Relaxed structures: P42/nmc ZrO2(001) on P41212 SiO2(001)

2 cells of ZrO2(001) on 1 of SiO2(001), with [1-10] along [100]; the film is strained by −2.6% and −2.6% in the plane and +1.3% along its normal. The learned potential PET-MAD placed the film on the substrate, for up to three pairs of terminations. DFT then relaxed up to 6 Å on each side of the interface, with the rest of the substrate held and the rest of the film rigid, and the same atoms of each slab alone.

The strained slab of P42/nmc ZrO2(001) alone (28 O and 14 Zr atoms), relaxed in r2SCAN+rVV10:
42
Lattice="4.9536 0 0 0 4.9536 0 0 0 32" pbc="T T F"
O 1.279 2.053 7.052
O 3.756 4.53 7.052
Zr 0.041 0.814 8.032
Zr 2.518 3.291 8.032
O 3.758 2.053 9.014
O 1.281 4.53 9.014
O 1.281 2.053 9.704
O 3.758 4.53 9.704
Zr 2.516 0.811 10.715
Zr 0.039 3.288 10.715
O 3.755 2.05 11.752
O 1.278 4.527 11.752
O 1.277 2.05 12.32
O 3.754 4.527 12.32
Zr 0.038 0.812 13.365
Zr 2.515 3.288 13.365
O 3.757 2.054 14.432
O 1.28 4.531 14.432
O 1.28 2.052 14.935
O 3.757 4.529 14.935
Zr 2.516 0.813 16.001
Zr 0.039 3.289 16.001
O 3.756 2.052 17.068
O 1.279 4.528 17.068
O 1.277 2.05 17.569
O 3.754 4.527 17.569
Zr 0.038 0.812 18.635
Zr 2.515 3.288 18.635
O 3.76 2.057 19.675
O 1.283 4.534 19.675
O 1.282 2.055 20.25
O 3.759 4.532 20.25
Zr 2.512 0.811 21.286
Zr 0.035 3.288 21.286
O 3.762 2.04 22.294
O 1.285 4.517 22.294
O 1.286 2.039 22.983
O 3.763 4.516 22.983
Zr 0.046 0.802 23.965
Zr 2.523 3.279 23.965
O 3.763 2.043 24.953
O 1.286 4.52 24.953

The interface (50 O, 11 Si and 14 Zr atoms), relaxed in r2SCAN+rVV10:
75
Lattice="4.9536 0 0 0 4.9536 0 0 0 50.4" pbc="T T F"
O 4.165 1.311 6.849
Si 0.475 0.944 7.593
O 1.103 4.433 7.76
O 1.343 1.916 8.529
Si 1.529 3.457 8.979
O 3.064 3.668 9.416
O 0.587 3.775 10.258
Si 4 3.99 10.691
O 3.791 0.576 11.13
O 3.651 3.046 11.949
Si 3.441 1.513 12.399
O 1.908 1.302 12.849
O 4.385 1.174 13.663
Si 0.964 0.964 14.113
O 1.174 4.385 14.563
O 1.302 1.908 15.377
Si 1.513 3.441 15.827
O 3.046 3.651 16.277
O 0.569 3.779 17.091
Si 3.989 3.989 17.541
O 3.779 0.569 17.991
O 3.651 3.046 18.805
Si 3.441 1.513 19.255
O 1.907 1.258 19.685
O 4.385 1.21 20.527
Si 0.963 0.951 20.959
O 1.082 4.362 21.42
O 1.387 1.885 22.204
Si 1.534 3.425 22.655
O 3.068 3.78 23.018
O 0.581 3.651 23.958
Si 3.991 3.988 24.334
O 3.763 0.411 25.109
O 3.436 2.994 25.515
O 1.307 0.898 25.721
Zr 4.727 1.688 26.582
Zr 2.284 4.452 26.664
O 0.758 3.309 27.319
O 3.541 0.579 27.819
O 1.031 0.685 28.302
O 3.328 3.081 28.267
Zr 4.795 4.177 29.183
Zr 2.423 1.673 29.436
O 1.097 3.015 30.28
O 3.7 0.431 30.423
O 1.24 0.552 30.944
O 3.581 2.897 30.908
Zr 4.882 1.721 31.969
Zr 2.405 4.198 31.969
O 3.648 0.478 33.036
O 1.171 2.955 33.036
O 1.171 0.48 33.538
O 3.648 2.957 33.538
Zr 2.407 1.72 34.604
Zr 4.883 4.197 34.604
O 3.646 0.481 35.671
O 1.17 2.958 35.671
O 1.168 0.483 36.173
O 3.645 2.959 36.173
Zr 4.882 1.721 37.239
Zr 2.405 4.198 37.239
O 3.65 0.476 38.279
O 1.173 2.952 38.279
O 1.173 0.477 38.853
O 3.65 2.954 38.853
Zr 2.403 1.722 39.89
Zr 4.88 4.199 39.89
O 3.652 0.492 40.898
O 1.176 2.969 40.898
O 1.177 0.493 41.587
O 3.654 2.97 41.587
Zr 4.891 1.73 42.569
Zr 2.414 4.207 42.569
O 3.654 0.489 43.557
O 1.177 2.966 43.557
